Relaxed surfaces of NpRh2Ge2 (I4/mmm)

Miller indices refer to the conventional cell with roughly a = 4.1 Å, c = 10.6 Å. A slab's termination, or an adsorbate's site, needn't be the most stable one. Unless it was free, the lattice is the bulk crystal's, which may come from another functional.

A (101) slab (4 Ge, 2 Np and 4 Rh atoms, net moment 8.4 μB), relaxed in RPBE with the first 5 atoms held:
10
Lattice="4.15 0 0 -2.075 5.7236 0 0 0 22.0659" pbc="T T F"
Ge 2.075 3.323 6.755
Rh 0 4.45 6.782
Ge 2.075 0.969 7.79
Rh 2.075 5.492 8.333
Np 0 3.005 9.3
Rh 2.075 0.591 10.289
Ge 2.075 4.999 10.7
Rh 0 1.418 12.057
Ge 2.075 2.722 12.313
Np 0 5.129 12.925

A (101) slab (4 Ge, 2 Np and 4 Rh atoms, net moment 8.4 μB), relaxed in RPBE with the first 5 atoms held:
10
Lattice="4.15 0 0 -2.075 5.7236 0 0 0 22.0659" pbc="T T F"
Np 0 5.147 6.618
Ge 2.075 2.731 7.21
Rh 0 1.436 7.524
Ge 2.075 4.975 8.807
Rh 2.075 0.518 9.3
Np 0 3.007 10.36
Rh 2.075 5.446 11.193
Ge 2.075 0.94 11.77
Ge 2.075 3.301 12.845
Rh 0 4.437 12.801

A (101) slab with H added as an adsorbate (8 Ge, 1 H, 4 Np and 8 Rh atoms, net moment 16.6 μB), relaxed in RPBE with the first 10 atoms held:
21
Lattice="2.075 5.7236 0 -8.2999 0 0 0 0 22.0659" pbc="T T F"
Ge -6.225 3.323 6.755
Ge -2.075 3.323 6.755
Rh -4.15 4.45 6.782
Rh 0 4.45 6.782
Ge -6.225 0.969 7.79
Ge -2.075 0.969 7.79
Rh -6.225 5.492 8.333
Rh -2.075 5.492 8.333
Np -4.15 3.005 9.3
Np 0 3.005 9.3
Rh -6.243 0.638 10.294
Rh -2.056 0.629 10.295
Ge -6.221 5.019 10.705
Ge -2.077 5.024 10.694
Rh -4.151 1.409 12.047
Ge -6.253 2.655 12.124
Ge -2.051 2.654 12.134
Rh -0.004 1.312 12.234
Np -4.119 5.021 12.945
Np -0.025 5.041 12.954
H 0.024 0.46 13.761

A (101) slab with CO added as an adsorbate (1 C, 8 Ge, 4 Np, 1 O and 8 Rh atoms, net moment 16.8 μB), relaxed in RPBE with the first 10 atoms held:
22
Lattice="2.075 5.7236 0 -8.2999 0 0 0 0 22.0659" pbc="T T F"
Ge -6.225 3.323 6.755
Ge -2.075 3.323 6.755
Rh -4.15 4.45 6.782
Rh 0 4.45 6.782
Ge -6.225 0.969 7.79
Ge -2.075 0.969 7.79
Rh -6.225 5.492 8.333
Rh -2.075 5.492 8.333
Np -4.15 3.005 9.3
Np 0 3.005 9.3
Rh -2.101 0.624 10.298
Rh -6.188 0.654 10.318
Ge -6.21 5.004 10.668
Ge -2.078 5.034 10.717
Ge -2.062 2.671 11.968
Rh -0.033 1.307 12.081
Ge -6.261 2.598 12.089
Rh -4.146 1.327 12.349
Np 0.118 4.964 12.948
Np -4.268 4.813 12.981
C -4.38 0.616 14.051
O -4.95 0.099 15
